Relaxed structures from a DFT study of the reaction Si-N + H2O → Si-OH + H-N of one molecule with one Si-N bond in hydrogenated amorphous silicon carbonitride (SiCN:H) with 21% H (modelled as Si46N32C26H28)

They can include metastable forms, forms that only their symmetry keeps from distorting, and reference structures, such as a clean host or a free molecule. Many lattices were held, and may come from another functional. Learned potentials proposed many of the starting structures, and made any amorphous part.

A cell of the film with the gas or its products, at a minimum along the reaction's path (26 C, 30 H, 32 N, 1 O and 46 Si atoms), relaxed in r2SCAN+rVV10:
135
Lattice="11.2786 -0.0256 -0.1867 -0.0251 11.1966 0.0234 -0.1869 0.023 10.8884" pbc="T T T"
N 6.597 1.04 0.208
Si 1.915 2.662 0.222
H 0.145 6.127 0.235
Si 4.729 0.852 0.318
Si 3.667 5.737 0.267
Si 7.087 5.434 0.483
H 2.458 8.014 0.519
C 0.859 1.128 0.628
Si 0.458 4.715 0.592
C 3.498 7.686 0.69
H 1.562 0.32 0.907
Si 9.106 2.965 0.919
N 7.678 3.894 1.007
C 2.311 4.431 1.02
Si 7.021 8.316 1.018
N 7.722 9.935 0.999
H 5.197 4.144 1.053
C 5.274 5.25 1.119
N 10.448 4.018 1.398
N 7.843 6.809 1.399
H 10.582 10.359 1.402
Si 10.746 0.635 1.619
H 4.553 0.96 1.772
H 7.115 3.6 1.803
Si 7.527 0.204 1.865
C 8.977 1.374 1.955
N 5.853 8.488 2.244
H 2.587 1.303 2.353
Si 4.149 8.247 2.374
H 1.476 9.388 2.596
Si 2.638 3.94 2.792
Si 5.192 5.488 2.987
C 2.731 2.087 3.089
Si 10.504 4.496 3.058
Si 8.134 6.404 3.098
H 9.42 8.98 3.335
N 3.553 9.671 3.283
N 9.86 6.079 3.403
N 4.195 6.911 3.442
O 1.297 8.823 3.366
C -0.038 1.04 3.516
N 6.948 5.133 3.48
H 3.657 1.888 3.622
H 0.31 8.841 3.598
Si 9.573 1.785 3.706
N 4.08 4.369 3.689
C 6.769 10.803 3.674
C 1.001 4.164 3.75
Si 6.592 8.858 3.773
N 9.325 3.499 3.892
Si 1.185 2.275 4.073
C 10.047 8.99 4.239
Si 4.787 10.449 4.306
H 7.068 2.73 4.443
C 7.639 7.517 4.486
Si 7.77 4.014 4.583
Si 10.545 7.136 4.628
Si 10.734 10.779 4.573
Si 2.439 9.598 4.809
H 5.539 2.971 5.134
Si 4.316 7.436 5.088
C 5.408 8.918 5.121
C 9.397 0.732 5.228
N 0.854 6.806 5.209
Si 1.178 5.121 5.306
Si 7.691 0.035 5.363
H 5.902 1.219 5.37
Si 4.201 4.649 5.417
H 10.541 3.728 5.46
C 3.616 11.16 5.495
Si 8.797 8.405 5.619
N 5.163 6.041 5.696
C 0.94 10.434 5.687
N 1.354 2.125 5.774
H 4.11 2.444 5.896
C 4.951 3.148 6.041
Si 6.822 6.389 5.965
C 2.912 8.185 6
Si 2.051 0.616 6.093
N 6.599 1.107 6.106
C 11.099 4.391 6.138
N 2.709 5.007 6.123
N 9.751 7.037 6.224
C 7.849 4.862 6.329
C 7.913 9.758 6.531
Si 6.235 9.02 6.711
Si 9.669 5.343 6.828
Si 1.442 7.441 6.778
H 3.486 8.692 6.786
Si 9.781 1.016 7.054
Si 0.72 3.013 7.1
Si 5.901 2.179 7.281
N 6.702 7.467 7.334
Si 3.977 10.99 7.295
Si 0.632 10.247 7.545
H 8.454 1.286 7.574
N 5.083 9.764 7.692
N 10.776 2.175 7.802
N 0.662 8.581 7.812
N 10.265 10.712 7.814
C 2.184 0.165 7.935
Si 2.644 4.977 7.899
N 1.433 6.179 7.978
C 4.643 1.264 8.166
C 2.159 3.257 8.205
Si 8.688 10.022 8.215
Si 7.724 4.378 8.268
H -0.133 8.201 8.325
N 9.451 4.565 8.434
N 6.983 2.788 8.506
H 5.374 9.895 8.647
Si 2.978 1.693 8.751
H 4.373 6.361 8.93
H 1.211 6.564 8.892
H 5.139 0.756 8.992
Si 7.234 7.475 8.981
N 8.739 8.437 8.964
Si 10.217 3.156 9.117
H 1.622 3.556 9.114
H 3.496 8.589 9.108
N 7.637 11.078 9.234
H 4.563 4.632 9.33
C 3.837 5.457 9.261
H 5.999 5.697 9.253
C 7.072 5.674 9.487
Si 7.545 1.584 9.703
H 9.205 8.452 9.876
N 9.051 2.377 10.174
N 0.334 3.564 10.24
C 6.167 8.411 10.181
Si 4.318 8.745 10.325
H 0.372 0.892 10.482
N 3.198 1.847 10.5
Si 6.554 10.361 10.465
N 4.722 10.445 10.662

A cell of the film with the gas or its products, at a minimum along the reaction's path (26 C, 30 H, 32 N, 1 O and 46 Si atoms), relaxed in r2SCAN+rVV10:
135
Lattice="11.2786 -0.0256 -0.1867 -0.0251 11.1966 0.0234 -0.1869 0.023 10.8884" pbc="T T T"
N 6.601 1.061 0.196
Si 1.913 2.673 0.214
H 0.145 6.131 0.151
Si 4.73 0.865 0.303
Si 3.672 5.754 0.251
Si 7.086 5.452 0.475
H 2.465 7.998 0.476
C 0.866 1.133 0.609
Si 0.469 4.743 0.566
C 3.507 7.695 0.652
H 1.561 0.321 0.894
Si 9.119 2.986 0.906
N 7.691 3.917 0.998
H 5.199 4.152 1.042
C 2.316 4.446 1.002
Si 6.97 8.338 1.024
N 7.697 9.947 1.001
C 5.275 5.259 1.107
N 10.46 4.044 1.38
N 7.809 6.839 1.404
H 10.572 10.365 1.378
Si 10.756 0.635 1.596
Si 7.523 0.229 1.847
H 4.553 0.955 1.759
H 7.133 3.624 1.798
C 8.985 1.388 1.937
N 5.775 8.527 2.239
H 2.587 1.304 2.346
Si 4.05 8.233 2.378
O 1.295 7.583 2.491
H 0.607 8.267 2.467
Si 2.645 3.952 2.771
Si 10.512 4.518 3.039
Si 5.197 5.493 2.977
C 2.741 2.095 3.071
Si 8.136 6.42 3.091
H 9.452 8.998 3.292
N 9.858 6.093 3.398
H 1.376 7.332 3.44
N 3.42 9.616 3.366
C -0.021 1.048 3.491
N 6.954 5.141 3.471
N 4.179 6.904 3.452
H 3.674 1.906 3.596
Si 9.591 1.79 3.687
C 1.012 4.179 3.735
N 4.09 4.367 3.675
C 6.755 10.817 3.658
Si 6.57 8.867 3.752
N 9.341 3.507 3.876
Si 1.193 2.285 4.05
C 10.061 9.003 4.209
Si 4.776 10.452 4.283
H 7.087 2.745 4.449
C 7.631 7.537 4.47
Si 10.776 10.751 4.515
Si 7.79 4.03 4.571
Si 10.574 7.194 4.579
Si 2.566 9.655 5
H 5.54 2.974 5.113
Si 4.33 7.434 5.094
C 5.401 8.933 5.113
C 9.423 0.72 5.197
N 0.902 6.849 5.166
Si 7.705 0.045 5.347
H 5.926 1.241 5.348
Si 1.197 5.138 5.286
H 10.553 3.769 5.427
Si 4.213 4.655 5.402
C 3.651 11.184 5.523
Si 8.812 8.433 5.58
N 5.182 6.04 5.686
C 0.978 10.425 5.667
N 1.351 2.135 5.756
H 4.116 2.452 5.889
C 4.959 3.152 6.024
Si 6.837 6.406 5.954
Si 2.061 0.644 6.095
N 6.611 1.117 6.092
C 11.113 4.423 6.113
N 2.722 5.024 6.11
C 2.97 8.169 6.097
N 9.784 7.069 6.186
C 7.871 4.888 6.314
C 7.924 9.772 6.514
Si 6.249 9.037 6.696
Si 9.687 5.377 6.805
Si 1.452 7.451 6.792
H 3.571 8.591 6.915
Si 9.792 1.025 7.021
Si 0.72 3.035 7.079
Si 5.919 2.196 7.266
N 6.704 7.483 7.323
Si 4.005 11.018 7.321
H 8.463 1.279 7.544
Si 0.642 10.256 7.544
N 5.111 9.79 7.688
N 10.772 2.198 7.772
N 0.671 8.592 7.819
N 10.279 10.726 7.795
C 2.195 0.184 7.925
Si 2.647 4.988 7.886
N 1.412 6.17 7.963
C 4.659 1.298 8.172
C 2.159 3.271 8.186
Si 8.697 10.038 8.2
Si 7.745 4.401 8.253
H -0.141 8.221 8.313
N 9.471 4.594 8.415
N 7.005 2.807 8.485
H 5.401 9.88 8.648
Si 2.986 1.721 8.746
H 4.377 6.376 8.911
H 1.158 6.532 8.878
H 5.159 0.803 9.002
Si 7.239 7.493 8.973
N 8.745 8.454 8.952
Si 10.226 3.176 9.099
H 1.617 3.569 9.094
H 3.502 8.612 9.088
C 3.842 5.472 9.242
H 6.01 5.708 9.238
N 7.651 11.095 9.227
H 4.568 4.646 9.306
C 7.082 5.691 9.477
Si 7.557 1.604 9.691
H 9.202 8.475 9.868
N 9.059 2.402 10.158
N 0.344 3.571 10.225
C 6.167 8.43 10.167
Si 4.319 8.759 10.31
H 0.383 0.903 10.461
N 3.202 1.866 10.492
Si 6.557 10.375 10.452
N 4.724 10.464 10.637

A cell of the film with the gas or its products, at a minimum along the reaction's path (26 C, 30 H, 32 N, 1 O and 46 Si atoms), relaxed in r2SCAN+rVV10:
135
Lattice="11.2786 -0.0256 -0.1867 -0.0251 11.1966 0.0234 -0.1869 0.023 10.8884" pbc="T T T"
N 6.592 1.033 0.213
Si 1.906 2.654 0.22
Si 3.677 5.726 0.234
H 0.117 6.109 0.213
Si 4.729 0.853 0.313
Si 7.105 5.414 0.469
H 2.486 8.015 0.524
C 0.862 1.117 0.649
Si 0.438 4.703 0.584
C 3.529 7.664 0.615
H 1.564 0.302 0.908
Si 9.098 2.938 0.921
N 7.666 3.863 0.995
C 2.298 4.431 1.003
Si 7.085 8.266 0.978
N 7.704 9.918 0.987
H 5.205 4.153 1.088
C 5.277 5.262 1.114
N 7.94 6.767 1.341
N 10.435 4.007 1.401
H 10.584 10.335 1.424
Si 10.761 0.602 1.651
H 4.558 1.022 1.755
H 7.083 3.567 1.775
Si 7.528 0.187 1.863
C 8.986 1.353 1.966
Si 4.239 8.232 2.245
N 5.964 8.269 2.246
H 2.589 1.33 2.348
H 3.007 10.233 2.642
Si 2.62 3.958 2.781
N 3.945 9.871 2.769
Si 5.163 5.547 2.978
C 2.73 2.105 3.093
Si 10.493 4.492 3.06
Si 8.147 6.406 3.078
H 9.455 8.96 3.32
N 9.868 6.079 3.417
N 4.086 6.968 3.404
N 6.937 5.156 3.458
C -0.032 1.013 3.557
H 3.662 1.913 3.621
Si 9.569 1.772 3.723
N 4.052 4.412 3.671
H 0.752 8.912 3.674
O 1.691 9.181 3.655
C 6.761 10.777 3.664
C 0.991 4.169 3.755
Si 6.587 8.813 3.762
N 9.311 3.491 3.89
Si 1.184 2.272 4.082
C 10.05 8.978 4.246
Si 4.76 10.446 4.208
H 7.039 2.746 4.407
C 7.64 7.508 4.496
Si 7.752 4.023 4.559
Si 10.558 7.157 4.63
Si 10.702 10.746 4.602
H 5.503 2.974 5.09
Si 4.227 7.446 5.065
C 5.328 8.914 5.055
C 9.368 0.713 5.24
Si 2.206 9.558 5.19
Si 7.668 0.014 5.346
H 5.921 1.262 5.287
Si 1.165 5.131 5.314
N 0.858 6.826 5.265
H 10.525 3.729 5.447
Si 4.174 4.658 5.4
C 3.453 11.037 5.424
N 5.128 6.059 5.629
Si 8.791 8.398 5.62
N 1.341 2.135 5.786
H 4.07 2.46 5.872
Si 6.791 6.387 5.931
C 0.77 10.445 5.917
C 4.926 3.148 6.004
N 6.557 1.091 6.063
C 11.076 4.392 6.13
N 2.69 5 6.138
Si 1.945 0.616 6.165
N 9.75 7.038 6.234
C 2.889 8.129 6.176
C 7.817 4.861 6.313
C 7.874 9.743 6.521
Si 6.186 9.01 6.659
Si 9.644 5.342 6.82
Si 1.378 7.406 6.904
H 3.52 8.57 6.958
Si 9.738 1.001 7.072
Si 0.686 3.02 7.105
Si 5.874 2.169 7.244
N 6.636 7.458 7.302
Si 3.915 10.966 7.26
H 8.41 1.307 7.567
N 5.07 9.787 7.653
Si 0.542 10.244 7.718
N 10.754 2.159 7.795
Si 2.618 4.949 7.908
N 10.181 10.724 7.926
C 2.162 0.147 7.997
N 1.359 6.105 8.041
N 0.621 8.56 7.963
C 4.599 1.256 8.101
C 2.128 3.238 8.213
Si 7.695 4.362 8.248
Si 8.619 10.005 8.229
H 11.097 8.141 8.271
N 9.422 4.541 8.418
N 6.944 2.773 8.488
H 5.447 10.027 8.557
Si 2.964 1.687 8.756
H 5.089 0.724 8.919
H 4.365 6.335 8.893
Si 7.194 7.456 8.946
N 8.7 8.407 8.936
H 1.123 6.439 8.971
H 3.508 8.59 9.045
Si 10.19 3.137 9.115
H 1.593 3.542 9.121
C 3.836 5.431 9.234
N 7.57 11.066 9.217
H 4.56 4.603 9.288
H 5.974 5.665 9.254
C 7.05 5.657 9.464
Si 7.512 1.573 9.696
H 9.18 8.396 9.84
N 9.025 2.355 10.167
N 0.307 3.542 10.242
C 6.165 8.399 10.162
Si 4.324 8.744 10.262
H 0.35 0.886 10.509
N 3.2 1.851 10.494
Si 6.527 10.344 10.465
N 4.713 10.447 10.628

A cell of the film after the reaction (26 C, 30 H, 32 N, 1 O and 46 Si atoms), relaxed in r2SCAN+rVV10:
135
Lattice="11.2786 -0.0256 -0.1867 -0.0251 11.1966 0.0234 -0.1869 0.023 10.8884" pbc="T T T"
N 6.593 1.034 0.202
Si 1.903 2.657 0.207
Si 3.667 5.736 0.229
H 0.108 6.108 0.204
Si 4.73 0.862 0.305
Si 7.097 5.413 0.464
H 2.478 8.026 0.519
C 0.86 1.118 0.631
Si 0.43 4.702 0.575
C 3.519 7.674 0.617
H 1.564 0.304 0.888
Si 9.092 2.934 0.912
N 7.658 3.86 0.987
C 2.29 4.434 0.995
Si 7.073 8.264 0.975
N 7.695 9.915 0.984
H 5.192 4.16 1.087
C 5.267 5.268 1.108
N 7.931 6.766 1.337
N 10.428 4.004 1.391
H 10.578 10.33 1.391
Si 10.759 0.592 1.631
H 4.565 1.054 1.744
H 7.076 3.565 1.768
Si 7.528 0.182 1.86
C 8.986 1.347 1.956
Si 4.227 8.249 2.248
N 5.953 8.263 2.247
H 2.597 1.332 2.331
H 3.008 10.249 2.643
N 3.962 9.914 2.727
Si 2.615 3.956 2.769
Si 5.154 5.556 2.974
C 2.731 2.103 3.081
Si 10.484 4.484 3.051
Si 8.138 6.401 3.073
H 9.438 8.96 3.325
N 6.929 5.15 3.449
N 9.858 6.07 3.41
N 4.069 6.979 3.41
C -0.023 0.991 3.537
H 3.664 1.915 3.609
Si 9.576 1.754 3.713
C 0.984 4.162 3.742
N 4.041 4.419 3.662
C 6.76 10.77 3.662
Si 6.58 8.804 3.763
O 1.826 8.942 3.765
N 9.308 3.476 3.88
H 1.501 8.026 3.946
Si 1.181 2.26 4.064
Si 4.766 10.452 4.191
C 10.019 8.968 4.258
H 7.03 2.742 4.393
Si 7.747 4.016 4.548
C 7.627 7.496 4.498
Si 10.541 7.167 4.613
Si 10.72 10.705 4.578
H 5.493 2.971 5.075
Si 4.226 7.443 5.079
C 5.316 8.915 5.052
C 9.382 0.692 5.226
N 0.86 6.83 5.229
Si 7.674 0.007 5.341
H 5.936 1.267 5.271
Si 1.158 5.121 5.3
Si 2.251 9.531 5.252
H 10.517 3.73 5.428
Si 4.166 4.654 5.392
C 3.463 11.034 5.421
N 5.126 6.049 5.623
Si 8.779 8.398 5.617
N 1.335 2.129 5.77
H 4.065 2.45 5.862
Si 6.787 6.38 5.926
C 0.79 10.432 5.903
C 4.919 3.142 5.991
N 6.566 1.094 6.052
C 11.068 4.39 6.113
N 2.681 5 6.129
Si 1.947 0.614 6.153
N 9.753 7.034 6.226
C 2.907 8.099 6.245
C 7.814 4.856 6.304
C 7.864 9.739 6.522
Si 6.178 9.01 6.657
Si 9.64 5.339 6.809
Si 1.365 7.396 6.915
Si 9.739 0.992 7.055
Si 0.68 3.015 7.089
H 3.532 8.487 7.059
Si 5.875 2.168 7.232
N 6.626 7.454 7.296
Si 3.917 10.966 7.259
H 8.41 1.297 7.55
N 5.069 9.788 7.657
Si 0.542 10.239 7.706
N 10.748 2.158 7.781
Si 2.601 4.947 7.9
N 10.181 10.717 7.913
C 2.161 0.146 7.988
N 1.319 6.079 8.027
N 0.609 8.554 7.964
C 4.599 1.258 8.092
C 2.122 3.233 8.198
Si 7.693 4.361 8.24
Si 8.616 10.001 8.223
H 11.071 8.147 8.258
N 9.42 4.542 8.409
N 6.944 2.771 8.477
H 5.461 10.047 8.549
Si 2.962 1.687 8.746
H 5.087 0.731 8.915
H 4.345 6.346 8.88
Si 7.184 7.455 8.941
N 8.693 8.404 8.932
H 1.05 6.394 8.955
Si 10.186 3.136 9.103
H 1.582 3.533 9.105
H 3.491 8.6 9.052
C 3.816 5.444 9.226
H 5.965 5.659 9.245
N 7.571 11.064 9.212
H 4.542 4.616 9.278
C 7.042 5.654 9.457
Si 7.512 1.571 9.686
H 9.17 8.392 9.838
N 9.022 2.355 10.157
N 0.304 3.545 10.229
C 6.156 8.399 10.158
Si 4.317 8.753 10.261
H 0.35 0.89 10.49
N 3.198 1.857 10.482
Si 6.524 10.347 10.461
N 4.711 10.455 10.62

A cell of the film with the gas or its products, at a minimum along the reaction's path (26 C, 30 H, 32 N, 1 O and 46 Si atoms), relaxed in r2SCAN+rVV10:
135
Lattice="10.6766 -0.1583 -0.1676 -0.1569 11.6929 0.0446 -0.16 0.0459 11.3852" pbc="T T T"
N 3.858 4.346 -0.019
H 0.347 5.122 0.081
Si 6.595 5.205 0.208
H 1.858 7.652 0.188
Si 3.738 9.582 0.187
C 6.702 11.191 0.192
Si 2.219 3.876 0.282
C 3.677 11.38 0.314
H 7.46 0.381 0.441
N 5.667 6.702 0.483
Si 4.869 3 0.563
H 1.406 11.174 0.783
C 9.503 7.36 1.255
H 7.216 3.177 1.361
C 6.337 3.835 1.4
H -0.114 7.232 1.4
Si 9.357 9.176 1.436
N 4.899 9.113 1.542
H 9.845 0.689 1.699
H 1.916 3.829 1.723
N 3.963 2.141 1.765
Si 6.161 10.346 1.815
Si 3.978 0.416 2.02
H 8.992 6.703 1.957
Si 5.003 7.419 1.963
H 2.623 8.077 1.96
Si 1.031 11.23 2.193
H 2.619 6.369 2.301
H 0.504 1.911 2.414
H 6.116 4.066 2.446
C 7.757 9.552 2.384
C 0.049 0.92 2.517
C 3.151 7.302 2.525
N 0.082 9.799 2.453
H 6.273 0.874 2.628
H 3.945 2.668 2.644
H 6.939 6.097 2.714
H 3.919 4.918 2.932
C 5.655 0.026 2.982
H 8.073 10.367 3.071
N 2.527 11.546 3.131
C 6.288 6.77 3.287
Si 7.39 8.297 3.712
H 1.407 4.368 3.808
Si 10.399 9.025 3.846
N 3.962 4.889 3.949
Si 10.268 0.458 4.096
H 8.576 2.003 4.134
N 9.064 7.921 4.247
H 0.963 8.448 4.21
N 8.692 1.028 4.413
Si 2.935 7.722 4.359
H 1.437 2.03 4.685
Si 2.382 4.977 4.744
Si 5.229 5.877 4.682
N 9.987 10.452 4.677
H 6.235 2.016 4.784
Si 2.968 11.222 4.811
N 6.461 9.16 4.902
Si 5.871 0.587 4.971
N 1.797 6.62 5.15
C 3.292 9.425 5.08
N 0.671 1.653 5.242
N 4.374 7.23 5.169
H 7.523 6.596 5.598
Si 4.918 8.75 5.594
N 4.269 0.527 5.711
Si 8.77 7.327 5.852
N 1.751 11.176 5.995
Si 8.643 0.878 6.14
H 9.547 2.977 6.19
H 2.143 3.072 6.193
C 2.605 4.054 6.281
Si 9.984 9.896 6.349
C 7.08 -0.057 6.44
C 5.536 5.276 6.465
Si 0.866 7.113 6.539
Si 7.003 9.737 6.466
H 6.497 4.766 6.625
N 9.945 6.316 6.61
N 0.645 8.845 6.576
Si 2.167 9.646 6.565
Si 1.051 0.735 6.666
N 8.833 2.498 6.744
C 8.551 8.876 6.931
C 10.072 -0.084 6.974
Si 4.291 4.006 7.113
H 7.689 6.039 7.307
C 5.547 8.855 7.348
Si 4.142 1.027 7.499
N 4.989 2.518 7.685
Si 5.566 6.886 7.737
Si 2.035 4.768 7.913
C 2.211 1.02 8.175
C 1.448 6.5 8.212
C 7.337 6.551 8.199
Si 6.964 0.345 8.3
C 2.787 9.552 8.314
Si 10.226 6.072 8.363
Si 8.955 2.731 8.45
N 0.892 3.707 8.564
N 3.527 4.45 8.591
Si 8.234 8.09 8.608
Si 4.599 9.826 8.614
Si 9.848 -0.062 8.78
N 9.107 4.481 8.789
C 5.026 11.63 8.779
N 7.387 1.984 8.878
Si 1.942 11.039 9.087
N 8.076 11.07 9.129
N 10.123 1.586 9.207
Si 2.6 7.771 9.193
Si 1.155 2.199 9.304
Si 5.88 2.726 9.274
H 0.363 4.171 9.304
C 4.395 6.903 9.27
Si 7.637 5.193 9.372
C 9.803 7.529 9.505
N 0.327 10.696 9.503
C 6.044 4.443 9.863
Si 4.329 5.13 9.874
C 7.287 8.415 10.235
N 4.697 9.337 10.294
Si 0.069 9.217 10.415
Si 5.538 7.85 10.462
Si 5.131 0.242 10.644
Si 7.756 10.18 10.587
N 5.145 1.982 10.659
N 1.725 2.422 10.896
C 1.909 8.547 10.906
N 7.982 5.675 10.998
Si 8.624 7.242 10.966
O 1.072 5.126 11.074
N 9.392 9.823 11.227
H 2.184 1.61 11.318

A cell of the film after the reaction (26 C, 30 H, 32 N, 1 O and 46 Si atoms), relaxed in r2SCAN+rVV10:
135
Lattice="10.6766 -0.1583 -0.1676 -0.1569 11.6929 0.0446 -0.16 0.0459 11.3852" pbc="T T T"
N 3.854 4.371 -0.001
Si 2.196 3.938 0.223
Si 6.58 5.197 0.215
H 1.874 7.633 0.188
Si 3.749 9.57 0.191
C 6.712 11.187 0.193
C 3.68 11.368 0.314
H 7.474 0.377 0.437
N 5.67 6.701 0.49
Si 4.839 3.005 0.579
H 1.412 11.172 0.784
H 10.559 7.041 1.24
C 9.504 7.344 1.267
H 7.194 3.164 1.365
C 6.319 3.827 1.407
Si 9.366 9.161 1.44
N 4.913 9.115 1.548
H 9.847 0.677 1.707
H 1.847 3.864 1.653
N 3.923 2.137 1.766
Si 6.174 10.347 1.82
Si 3.974 0.412 2.02
H 8.989 6.692 1.971
Si 5.016 7.423 1.97
H 2.641 8.092 1.971
Si 1.037 11.222 2.194
H 2.627 6.383 2.296
H 0.508 1.905 2.408
C 7.77 9.55 2.391
C 0.054 0.913 2.519
H 6.103 4.061 2.453
C 3.166 7.311 2.529
N 0.089 9.791 2.455
H 6.276 0.883 2.629
H 3.871 2.668 2.641
H 6.952 6.096 2.717
H 3.973 4.956 2.896
C 5.663 0.032 2.982
H 8.092 10.366 3.073
N 2.533 11.532 3.135
C 6.306 6.772 3.294
Si 7.41 8.294 3.721
H 1.439 4.372 3.774
N 3.995 4.901 3.912
Si 10.412 9.026 3.852
Si 10.29 0.461 4.103
H 8.646 2.031 4.152
H 0.987 8.473 4.222
N 9.084 7.913 4.26
N 8.718 1.051 4.43
Si 2.949 7.723 4.363
H 1.502 1.968 4.674
Si 2.414 4.989 4.702
Si 5.246 5.876 4.685
N 9.987 10.452 4.681
H 6.252 2.011 4.804
Si 2.982 11.209 4.814
N 6.478 9.149 4.914
Si 5.885 0.578 4.981
N 1.801 6.622 5.132
C 3.313 9.417 5.087
N 0.719 1.633 5.234
N 4.383 7.219 5.182
H 7.546 6.576 5.603
Si 4.934 8.741 5.603
N 4.28 0.519 5.716
Si 8.794 7.307 5.865
N 1.763 11.152 5.994
H 2.198 3.098 6.147
Si 8.681 0.871 6.154
C 2.665 4.079 6.231
H 8.576 3.239 6.258
C 7.103 -0.067 6.446
Si 9.995 9.887 6.351
C 5.544 5.272 6.48
Si 0.874 7.101 6.537
Si 7.02 9.724 6.48
N 9.962 6.278 6.624
N 0.652 8.833 6.58
Si 2.181 9.628 6.571
Si 1.077 0.717 6.663
H 6.508 4.773 6.655
N 8.933 2.458 6.805
C 8.57 8.859 6.944
C 10.094 -0.09 6.98
Si 4.298 4 7.127
H 7.7 6.031 7.317
C 5.559 8.847 7.357
Si 4.143 1.018 7.506
H 0.246 3.415 7.47
N 4.997 2.511 7.693
Si 5.575 6.885 7.744
Si 2.04 4.772 7.858
C 2.22 1.001 8.18
C 1.476 6.497 8.2
C 7.341 6.541 8.206
Si 6.969 0.336 8.311
N 0.839 3.646 8.279
C 2.798 9.541 8.321
Si 10.266 5.995 8.389
Si 8.931 2.709 8.526
N 3.479 4.397 8.617
Si 8.261 8.062 8.619
Si 4.608 9.818 8.621
Si 9.862 -0.083 8.784
N 9.088 4.453 8.807
C 5.033 11.622 8.786
N 7.367 1.97 8.936
Si 1.951 11.03 9.097
N 8.088 11.062 9.133
N 10.121 1.575 9.194
Si 1.123 2.253 9.227
Si 2.612 7.763 9.191
Si 5.859 2.718 9.3
C 4.396 6.888 9.267
Si 7.625 5.184 9.381
C 9.821 7.483 9.518
N 0.334 10.673 9.506
C 6.025 4.44 9.865
Si 4.31 5.12 9.869
C 7.302 8.4 10.238
N 4.709 9.323 10.298
Si 0.082 9.189 10.419
Si 5.548 7.835 10.463
Si 7.766 10.166 10.589
Si 5.133 0.238 10.652
N 5.112 1.98 10.676
N 1.726 2.515 10.788
C 1.923 8.53 10.909
O 1.095 5.183 10.961
N 7.97 5.658 11.008
Si 8.631 7.219 10.979
H 0.142 5.063 11.094
H 2.24 1.708 11.159
N 9.402 9.802 11.228

A cell of the film with the gas or its products, at a minimum along the reaction's path (26 C, 30 H, 32 N, 1 O and 46 Si atoms), relaxed in r2SCAN+rVV10:
135
Lattice="11.2932 -0.0652 0.0186 -0.0687 11.1147 0.2766 0.0202 0.2723 11.0325" pbc="T T T"
N 8.826 1.584 0.194
N 8.246 5.872 0.391
C 5.566 1.439 0.507
Si 1.482 2.798 0.465
N 2.691 11.025 0.531
Si 6.922 9.174 0.584
C 5.246 9.859 0.748
Si 9.904 2.894 0.777
C 4.56 4.527 0.801
Si 2.932 5.494 0.873
N 11.087 10.911 0.869
H 10.873 7.318 0.977
N 11.211 6.379 1.176
Si 4.305 8.275 1.153
H 9.193 8.979 1.166
C 8.539 9.866 1.219
C 5.99 7.383 1.375
N 0.112 2.379 1.484
Si 4.593 2.779 1.498
C 2.837 2.287 1.557
Si 5.736 0.083 1.834
Si 2.801 0.495 1.924
Si 5.623 5.449 1.903
Si 0.028 0.729 2.13
H 10.556 4.321 2.099
Si 8.353 5.406 2.075
C 9.55 3.965 2.247
N 6.969 4.436 2.277
H 2.511 2.798 2.474
N 3.501 8.381 2.71
C 2.277 5.781 2.793
Si 0.414 6.193 2.773
C 4.262 0.051 2.888
N 1.436 0.161 2.911
Si 8.558 10.634 2.959
N 8.025 6.883 3.053
N 6.957 11.095 3.177
C 9.922 0.78 3.293
C 5.054 2.813 3.325
H 0.017 4.888 3.265
Si 6.31 7.398 3.273
C 5.018 6.056 3.48
Si 9.767 2.657 3.606
Si 6.834 3.325 3.606
Si 3.446 6.929 3.659
H 1.841 3.22 3.892
Si 4.086 9.502 3.884
C 10.747 7.233 4
H 11.221 8.224 4.071
N 8.176 2.557 4.235
N 5.756 8.825 4.175
Si 4.544 1.263 4.29
Si 4.845 4.423 4.34
Si 2.221 4.584 4.284
Si 8.906 7.623 4.335
C 8.726 9.542 4.49
N 6.37 4.267 4.924
Si 6.821 10.092 4.883
Si 1.754 11.081 4.901
N 2.803 9.693 5.08
C 2.94 1.301 5.294
N 10.486 3.03 5.297
N 1.07 5.178 5.319
Si 9.721 10.993 5.294
C 5.829 0.412 5.357
H 2.493 2.279 5.436
N 3.581 4.511 5.445
N 3.387 7.186 5.452
Si 0.023 6.534 5.553
N 7.979 6.812 5.643
H 6.592 1.117 5.699
Si 8.825 2.637 5.833
Si 7.094 5.282 5.973
C 0.187 11.039 5.952
H 0.269 0.953 6.076
H 5.375 8.255 6.12
H 3.196 0.944 6.305
N 8.897 0.905 6.347
Si 2.529 8.488 6.293
H 7.098 9.544 6.309
Si 0.252 4.093 6.358
H 7.801 7.49 6.393
N 8.173 4.06 6.549
C 0.804 7.858 6.522
H 5.262 11.162 6.545
Si 3.895 5.902 6.552
H 0.015 8.581 6.754
H 0.329 10.406 6.833
N 5.711 5.761 6.999
O 5.07 8.553 6.998
C 10.666 5.498 7.065
H 5.79 9.155 7.257
Si 9.235 4.64 7.714
Si 0.779 6.555 7.831
N 1.183 3.62 7.917
H 7.074 7.792 7.988
Si 8.868 1.093 8.087
C 2.674 6.07 8.073
C 2.737 9.033 8.137
C 9.68 2.781 8.319
H 4.554 3.419 8.325
Si 6.645 6.431 8.288
H 1.895 9.724 8.288
H 3.646 9.595 8.359
H 6.482 1.028 8.519
N 8.215 5.652 8.657
Si 2.511 4.461 8.941
N 7.345 1.236 9.017
Si 0.008 3.12 9.109
H 10.473 10.662 9.141
H 4.384 0.482 9.182
H 9.084 2.883 9.227
N 4.179 3.831 9.184
Si 2.479 7.578 9.339
C 0.604 7.181 9.53
N 9.608 11.099 9.454
H 11.207 7.965 9.637
H 8.099 8.858 9.577
H 1.044 10.687 9.611
N 5.901 6.242 9.81
N 1.079 2.118 10.079
Si 5.416 4.594 10.195
Si 8.436 4.941 10.2
N 7.352 8.596 10.208
N 7.025 3.825 10.309
C 10.291 4.348 10.383
Si 1.229 0.446 10.51
Si 7.185 2.125 10.543
H 4.311 7.062 10.495
Si 4.441 0.393 10.664
Si 0.224 5.807 10.729
C 1.789 4.774 10.787
Si 9.576 0.248 10.918
Si 6.943 7.105 10.905
C 3.388 7.429 10.992
